Relaxed point defects in ZrHf2O6 (P21/c)

Each is one defect in a periodic cell, named by the atoms that it adds and removes. Nearby atoms may have rearranged, and its site needn't be the most stable one. Unless it was free, the lattice is the bulk crystal's, which may come from another functional.

One O vacancy (Hf32O95Zr16), loosely relaxed in r2SCAN:
143
Lattice="-1.7501 0 10.4656 -0.875 -10.3932 5.2328 15.3825 0 0.0138" pbc="T T T"
O 4.663 -0.878 0.81
O 9.753 -0.878 0.809
O 14.848 -0.8 0.891
Hf 3.477 -2.373 1.533
Hf 8.577 -2.38 1.533
Zr 13.695 -2.388 1.531
O 0.07 -3.45 1.779
O 5.188 -3.473 1.82
O 10.283 -3.477 1.818
O 1.919 -1.265 2.508
O 7.011 -1.258 2.503
O 12.101 -1.26 2.503
O 2.403 -3.94 2.738
O 7.494 -3.937 2.743
O 12.586 -3.934 2.732
O 4.222 -1.718 3.425
O 9.316 -1.722 3.425
O 14.43 -1.763 3.463
Zr 0.811 -2.815 3.715
Hf 5.927 -2.816 3.711
Hf 11.025 -2.816 3.71
Hf 3.047 -5.415 4.148
Hf 8.14 -5.416 4.149
Zr 13.259 -5.415 4.143
Hf 8.138 -0.221 4.148
Zr 13.264 -0.216 4.137
Hf 3.036 -0.221 4.156
O -0.37 -4.345 4.409
O 4.754 -4.319 4.438
O 9.846 -4.318 4.436
O 1.491 -6.523 5.123
O 6.575 -6.536 5.12
O 11.666 -6.533 5.113
O 1.484 -1.338 5.125
O 6.574 -1.339 5.119
O 11.666 -1.34 5.121
O 7.058 -9.054 5.359
O 12.147 -9.062 5.358
O 1.956 -9.05 5.37
O 1.967 -3.856 5.356
O 7.059 -3.857 5.359
O 12.152 -3.862 5.353
O 3.789 -6.076 6.042
O 8.881 -6.075 6.04
O 3.789 -0.883 6.037
O 8.878 -0.877 6.041
O 14.026 -6.094 6.057
O 14.006 -0.853 6.067
Hf 5.489 -10.17 6.33
Hf 10.584 -10.175 6.329
Zr 0.376 -4.978 6.333
Hf 5.493 -4.976 6.329
Hf 10.59 -4.979 6.323
Zr 0.348 -10.141 6.372
Hf 2.6 -7.566 6.765
Hf 7.702 -7.574 6.765
Zr 12.828 -7.595 6.762
Hf 2.608 -2.38 6.769
Hf 7.704 -2.381 6.765
Zr 12.822 -2.377 6.761
O -0.812 -3.456 7.026
O 4.302 -8.677 7.058
O 9.403 -8.675 7.053
O 4.317 -3.476 7.054
O 9.409 -3.479 7.051
O 6.134 -6.457 7.735
O 11.24 -6.456 7.736
O 1.057 -6.445 7.742
O 1.048 -1.26 7.739
O 6.137 -1.26 7.734
O 11.228 -1.259 7.738
O 1.468 -9.14 7.964
O 6.616 -9.133 7.974
O 11.703 -9.131 7.969
O 1.531 -3.929 7.974
O 6.62 -3.938 7.976
O 11.715 -3.932 7.965
O 13.567 -6.972 8.651
O 3.344 -6.922 8.66
O 8.441 -6.917 8.656
O 3.352 -1.714 8.657
O 8.442 -1.723 8.658
O 13.569 -1.725 8.701
Zr -0.075 -8.009 8.948
Hf 5.05 -8.016 8.945
Hf 10.147 -8.017 8.943
Hf 5.054 -2.816 8.946
Hf 10.152 -2.823 8.94
Zr -0.061 -2.809 8.953
Hf 2.17 -5.413 9.385
Hf 7.263 -5.417 9.382
Zr 12.386 -5.422 9.368
Hf 2.165 -0.219 9.391
Hf 7.266 -0.222 9.381
Zr 12.373 -0.208 9.391
O -1.235 -9.548 9.623
O -1.241 -4.353 9.629
O 3.869 -9.516 9.668
O 8.966 -9.514 9.67
O 3.879 -4.319 9.67
O 8.969 -4.32 9.669
O 0.616 -6.518 10.361
O 5.699 -6.537 10.352
O 10.793 -6.542 10.35
O 0.608 -1.329 10.355
O 5.7 -1.339 10.352
O 10.795 -1.348 10.354
O 1.104 -9.061 10.602
O 6.177 -9.056 10.59
O 11.272 -9.063 10.585
O 1.089 -3.851 10.59
O 6.183 -3.858 10.592
O 11.279 -3.872 10.581
O 2.919 -6.078 11.275
O 8.003 -6.075 11.273
O 13.142 -6.074 11.28
Zr -0.496 -10.178 11.568
Hf 4.614 -10.175 11.561
Hf 9.712 -10.176 11.559
Zr -0.495 -4.987 11.56
Hf 4.616 -4.975 11.563
Hf 9.712 -4.98 11.555
Hf 1.734 -7.577 12.001
Hf 6.825 -7.576 11.997
Zr 11.945 -7.584 11.991
O -1.692 -8.67 12.274
O 3.442 -8.674 12.29
O 8.532 -8.673 12.285
O 0.172 -6.463 12.975
O 5.262 -6.455 12.969
O 10.355 -6.458 12.966
O 0.648 -9.132 13.219
O 5.748 -9.135 13.208
O 10.834 -9.131 13.207
O 2.479 -6.915 13.889
O 7.564 -6.919 13.889
O 12.696 -6.926 13.901
Zr -0.942 -8.005 14.195
Hf 4.181 -8.016 14.18
Hf 9.271 -8.012 14.175
O -2.157 -9.49 14.941
O 3.001 -9.513 14.907
O 8.096 -9.518 14.902

One O vacancy (Hf32O95Zr16, charge +1, atomic moments summing to 0.5 μB), loosely relaxed in r2SCAN:
143
Lattice="-1.7501 0 10.4656 -0.875 -10.3932 5.2328 15.3825 0 0.0138" pbc="T T T"
O 4.656 -0.883 0.804
O 9.753 -0.875 0.812
O 14.869 -0.789 0.899
Hf 3.507 -2.398 1.546
Hf 8.579 -2.381 1.535
Zr 13.694 -2.384 1.539
O 0.064 -3.457 1.79
O 5.2 -3.483 1.827
O 10.288 -3.474 1.82
O 1.94 -1.289 2.509
O 7.01 -1.263 2.505
O 12.104 -1.253 2.51
O 2.405 -3.946 2.741
O 7.501 -3.94 2.743
O 12.59 -3.929 2.734
O 4.231 -1.721 3.43
O 9.317 -1.72 3.426
O 14.438 -1.753 3.458
Zr 0.808 -2.821 3.72
Hf 5.939 -2.82 3.721
Hf 11.026 -2.813 3.711
Hf 8.141 -5.416 4.149
Zr 13.259 -5.417 4.135
Hf 8.137 -0.223 4.149
Zr 13.262 -0.214 4.141
Hf 3.053 -5.416 4.15
Hf 3.038 -0.229 4.154
O -0.384 -4.337 4.427
O 4.757 -4.322 4.439
O 9.842 -4.31 4.439
O 1.491 -6.532 5.123
O 6.577 -6.535 5.121
O 11.652 -6.523 5.121
O 1.484 -1.336 5.119
O 6.571 -1.337 5.122
O 11.667 -1.34 5.127
O 1.978 -9.059 5.35
O 7.058 -9.053 5.362
O 12.143 -9.045 5.363
O 1.961 -3.862 5.356
O 7.06 -3.854 5.36
O 12.153 -3.862 5.357
O 14.045 -6.158 6.032
O 3.787 -6.076 6.045
O 8.877 -6.067 6.045
O 3.78 -0.879 6.031
O 8.875 -0.874 6.043
O 14.018 -0.867 6.052
Zr 0.432 -10.246 6.306
Hf 5.493 -10.177 6.332
Hf 10.577 -10.176 6.331
Zr 0.372 -4.989 6.329
Hf 5.497 -4.977 6.331
Hf 10.569 -4.949 6.322
Zr 12.73 -7.545 6.745
Hf 2.608 -7.566 6.755
Hf 7.702 -7.573 6.766
Hf 2.613 -2.388 6.766
Hf 7.698 -2.373 6.769
Zr 12.816 -2.374 6.764
O -0.83 -3.482 7.042
O 4.292 -8.688 7.059
O 9.412 -8.668 7.057
O 4.319 -3.477 7.052
O 9.406 -3.463 7.058
O 1.032 -6.472 7.739
O 6.131 -6.46 7.736
O 11.225 -6.442 7.732
O 1.05 -1.268 7.737
O 6.132 -1.258 7.737
O 11.233 -1.256 7.746
O 1.378 -9.14 7.926
O 6.611 -9.135 7.973
O 11.717 -9.117 7.968
O 1.527 -3.944 7.968
O 6.623 -3.938 7.975
O 11.713 -3.926 7.973
O 13.583 -6.964 8.609
O 3.329 -6.931 8.655
O 8.439 -6.921 8.66
O 3.353 -1.725 8.653
O 8.44 -1.72 8.664
O 13.589 -1.694 8.697
Hf 5.05 -8.017 8.944
Zr -0.064 -2.82 8.938
Hf 5.063 -2.817 8.946
Hf 10.151 -2.814 8.948
Zr -0.052 -7.966 9.001
Hf 10.136 -8.024 8.956
Hf 2.186 -5.406 9.384
Hf 7.266 -5.416 9.382
Zr 12.389 -5.415 9.375
Hf 2.193 -0.215 9.373
Hf 7.264 -0.219 9.383
Zr 12.376 -0.195 9.395
O -1.235 -9.525 9.598
O -1.246 -4.34 9.64
O 3.854 -9.511 9.664
O 8.964 -9.517 9.673
O 3.884 -4.321 9.668
O 8.974 -4.32 9.668
O 10.801 -6.539 10.348
O 0.619 -6.518 10.365
O 5.697 -6.537 10.351
O 0.589 -1.311 10.362
O 5.699 -1.34 10.355
O 10.81 -1.336 10.361
O 6.17 -9.055 10.586
O 11.27 -9.067 10.587
O 1.099 -9.046 10.591
O 6.186 -3.859 10.591
O 11.284 -3.868 10.585
O 1.09 -3.844 10.584
O 2.917 -6.072 11.274
O 8.004 -6.074 11.274
O 13.164 -6.096 11.256
Zr -0.495 -10.187 11.56
Hf 4.615 -10.175 11.559
Hf 9.71 -10.18 11.563
Zr -0.496 -4.978 11.568
Hf 4.629 -4.983 11.564
Hf 9.71 -4.976 11.556
Hf 1.75 -7.575 12.013
Hf 6.825 -7.578 11.994
Zr 11.945 -7.583 11.989
O -1.7 -8.693 12.282
O 3.445 -8.676 12.291
O 8.533 -8.672 12.284
O 0.178 -6.464 12.972
O 5.262 -6.459 12.969
O 10.357 -6.456 12.968
O 0.652 -9.137 13.205
O 5.751 -9.135 13.207
O 10.835 -9.128 13.212
O 2.481 -6.921 13.896
O 7.564 -6.917 13.888
O 12.716 -6.901 13.872
Zr -0.935 -8 14.178
Hf 4.193 -8.015 14.182
Hf 9.262 -8.013 14.167
O 3.012 -9.521 14.9
O 8.1 -9.519 14.904
O -2.179 -9.429 14.997

One O vacancy (Hf32O95Zr16, charge +2), loosely relaxed in r2SCAN:
143
Lattice="-1.7501 0 10.4656 -0.875 -10.3932 5.2328 15.3825 0 0.0138" pbc="T T T"
O 4.667 -0.865 0.806
O 9.767 -0.874 0.805
O 14.875 -0.844 0.844
Hf 3.477 -2.372 1.529
Hf 8.591 -2.366 1.535
Zr 13.722 -2.386 1.533
O 0.077 -3.455 1.793
O 5.203 -3.458 1.8
O 10.29 -3.464 1.824
O 1.912 -1.268 2.519
O 12.118 -1.263 2.503
O 7.027 -1.203 2.499
O 2.407 -3.94 2.731
O 7.501 -3.924 2.722
O 12.592 -3.933 2.745
O 4.235 -1.686 3.404
O 9.316 -1.695 3.425
O 14.439 -1.752 3.466
Zr 0.804 -2.824 3.72
Hf 5.952 -2.759 3.668
Hf 11.029 -2.8 3.71
Hf 3.004 -5.42 4.119
Hf 8.146 -0.181 4.141
Zr 13.27 -0.214 4.148
Hf 8.159 -5.404 4.151
Zr 13.266 -5.418 4.159
Hf 2.994 -0.246 4.158
O -0.363 -4.357 4.411
O 9.841 -4.31 4.423
O 4.716 -4.249 4.388
O 1.498 -6.528 5.13
O 11.668 -6.543 5.131
O 1.461 -1.343 5.136
O 6.581 -1.31 5.102
O 11.659 -1.319 5.118
O 7.078 -9.081 5.334
O 6.546 -6.53 5.26
O 12.142 -3.851 5.347
O 7.059 -3.816 5.314
O 12.158 -9.065 5.356
O 1.97 -9.049 5.364
O 1.969 -3.864 5.354
O 3.823 -6.082 6.028
O 8.922 -6.096 5.995
O 8.894 -0.876 6.016
O 13.995 -6.044 6.088
O 3.765 -0.891 6.05
O 13.987 -0.834 6.081
Hf 5.41 -4.861 6.164
Zr 0.376 -10.176 6.34
Hf 5.483 -10.16 6.306
Hf 10.636 -10.22 6.308
Zr 0.369 -4.98 6.341
Hf 10.61 -4.982 6.317
Hf 7.851 -7.668 6.68
Hf 7.765 -2.362 6.718
Hf 2.601 -7.573 6.766
Zr 12.823 -7.582 6.77
Hf 2.568 -2.374 6.772
Zr 12.831 -2.381 6.757
O 9.47 -8.676 7.027
O -0.805 -8.645 7.027
O -0.797 -3.438 7.018
O 4.298 -3.431 7.032
O 4.319 -8.66 7.088
O 9.401 -3.51 7.059
O 1.065 -6.464 7.748
O 6.161 -1.36 7.718
O 11.221 -1.258 7.732
O 11.199 -6.456 7.75
O 1.039 -1.253 7.758
O 6.491 -4.303 7.936
O 1.539 -9.132 7.98
O 11.692 -9.12 7.991
O 6.599 -9.016 7.964
O 1.527 -3.937 7.975
O 11.718 -3.933 7.964
O 8.231 -6.885 8.544
O 3.402 -6.882 8.637
O 8.438 -1.771 8.641
O 13.554 -6.947 8.693
O 13.555 -1.755 8.693
O 3.353 -1.723 8.672
Hf 5.029 -2.845 8.927
Hf 10.192 -2.805 8.936
Hf 4.958 -8.127 9.03
Zr -0.067 -8.009 8.954
Hf 10.166 -7.996 8.955
Zr -0.067 -2.812 8.956
Hf 2.162 -5.413 9.387
Zr 12.388 -5.407 9.381
Hf 7.279 -0.253 9.377
Hf 2.162 -0.217 9.389
Zr 12.403 -0.209 9.375
Hf 7.352 -5.339 9.524
O -1.241 -9.54 9.644
O -1.238 -4.353 9.635
O 3.833 -9.544 9.725
O 8.944 -9.451 9.668
O 3.864 -4.314 9.681
O 9.016 -4.292 9.72
O 5.733 -6.546 10.242
O 5.701 -1.349 10.34
O 10.799 -1.341 10.35
O 0.617 -6.534 10.364
O 10.755 -6.525 10.353
O 0.613 -1.335 10.37
O 1.089 -9.057 10.594
O 6.153 -9.082 10.617
O 11.259 -9.035 10.573
O 1.095 -3.86 10.588
O 11.304 -3.86 10.593
O 6.195 -3.846 10.581
O 2.934 -6.097 11.262
O 8.029 -6.075 11.343
O 13.112 -6.045 11.306
Zr -0.508 -10.169 11.576
Hf 4.605 -10.229 11.603
Hf 9.736 -10.162 11.559
Zr -0.5 -4.984 11.558
Hf 4.604 -4.967 11.553
Hf 9.765 -4.96 11.613
Hf 1.735 -7.584 12.004
Hf 6.833 -7.599 12.007
Zr 11.953 -7.577 12.005
O 3.444 -8.685 12.306
O 8.523 -8.686 12.292
O -1.683 -8.643 12.263
O 0.174 -6.461 12.978
O 5.262 -6.46 12.974
O 10.36 -6.459 12.989
O 5.733 -9.181 13.212
O 0.658 -9.126 13.211
O 10.834 -9.132 13.195
O 7.54 -6.953 13.91
O 2.496 -6.886 13.885
O 12.692 -6.946 13.93
Zr -0.939 -8.012 14.188
Hf 4.174 -8.015 14.174
Hf 9.275 -8.023 14.185
O -2.107 -9.548 14.873
O 2.993 -9.491 14.912
O 8.105 -9.54 14.896
